Relaxed crystal structures

GdYCu4 (Imm2), relaxed in r2SCAN:
{"group": "Imm2", "cell": {"a": 4.289, "b": 6.864, "c": 7.249}, "sites": [["Gd", "2a", 0, 0, 0], ["Y", "2b", 0, 0.5, 0.0869], ["Cu", "4d", 0, 0.1955, 0.3793], ["Cu", "4d", 0, 0.3035, 0.7096]]}

GdCu4Al (Cmmm), relaxed in r2SCAN:
{"group": "Cmmm", "cell": {"a": 5.103, "b": 8.697, "c": 4.12}, "sites": [["Gd", "2a", 0, 0, 0], ["Cu", "4i", 0, 0.3327, 0], ["Al", "2c", 0.5, 0, 0.5], ["Cu", "4f", 0.25, 0.25, 0.5]]}

GdMg2Au3 (P-3m1), relaxed in r2SCAN:
{"group": "P-3m1", "cell": {"a": 4.644, "c": 6.453}, "sites": [["Gd", "1a", 0, 0, 0], ["Mg", "2d", "1/3", "2/3", 0.3437], ["Au", "1b", 0, 0, 0.5], ["Au", "2d", "1/3", "2/3", 0.7685]]}

GdMg2Cu3 (P4/nmm), relaxed in r2SCAN:
{"group": "P4/nmm", "origin": 1, "cell": {"a": 4.628, "c": 9.762}, "sites": [["Gd", "2c", 0, 0.5, 0.1725], ["Mg", "2c", 0, 0.5, 0.5103], ["Mg", "2c", 0, 0.5, 0.8253], ["Cu", "2a", 0, 0, 0], ["Cu", "4f", 0, 0, 0.3553]]}

Li4GdCd4 (I4/mmm), relaxed in r2SCAN:
{"group": "I4/mmm", "cell": {"a": 3.378, "c": 31.413}, "sites": [["Gd", "2a", 0, 0, 0], ["Cd", "4e", 0, 0, 0.4278], ["Li", "4e", 0, 0, 0.1223], ["Cd", "4e", 0, 0, 0.3265], ["Li", "4e", 0, 0, 0.224]]}

Li4GdHg4 (I4/mmm), relaxed in r2SCAN:
{"group": "I4/mmm", "cell": {"a": 3.424, "c": 29.94}, "sites": [["Gd", "2a", 0, 0, 0], ["Hg", "4e", 0, 0, 0.4285], ["Li", "4e", 0, 0, 0.1225], ["Hg", "4e", 0, 0, 0.3238], ["Li", "4e", 0, 0, 0.2239]]}

GdMg4Au4 (I4/mmm), relaxed in r2SCAN:
{"group": "I4/mmm", "cell": {"a": 3.397, "c": 29.929}, "sites": [["Gd", "2a", 0, 0, 0], ["Au", "4e", 0, 0, 0.4334], ["Mg", "4e", 0, 0, 0.1174], ["Au", "4e", 0, 0, 0.3271], ["Mg", "4e", 0, 0, 0.2188]]}

GdMg4Cu2Au2 (I4/mmm), relaxed in r2SCAN:
{"group": "I4/mmm", "cell": {"a": 3.289, "c": 30.39}, "sites": [["Gd", "2a", 0, 0, 0], ["Au", "4e", 0, 0, 0.4315], ["Mg", "4e", 0, 0, 0.1195], ["Cu", "4e", 0, 0, 0.3299], ["Mg", "4e", 0, 0, 0.2169]]}

GdMg2Cu3 (P4/mmm), relaxed in r2SCAN:
{"group": "P4/mmm", "cell": {"a": 3.229, "c": 9.88}, "sites": [["Gd", "1a", 0, 0, 0], ["Mg", "2g", 0, 0, 0.3463], ["Cu", "2h", 0.5, 0.5, 0.2013], ["Cu", "1d", 0.5, 0.5, 0.5]]}
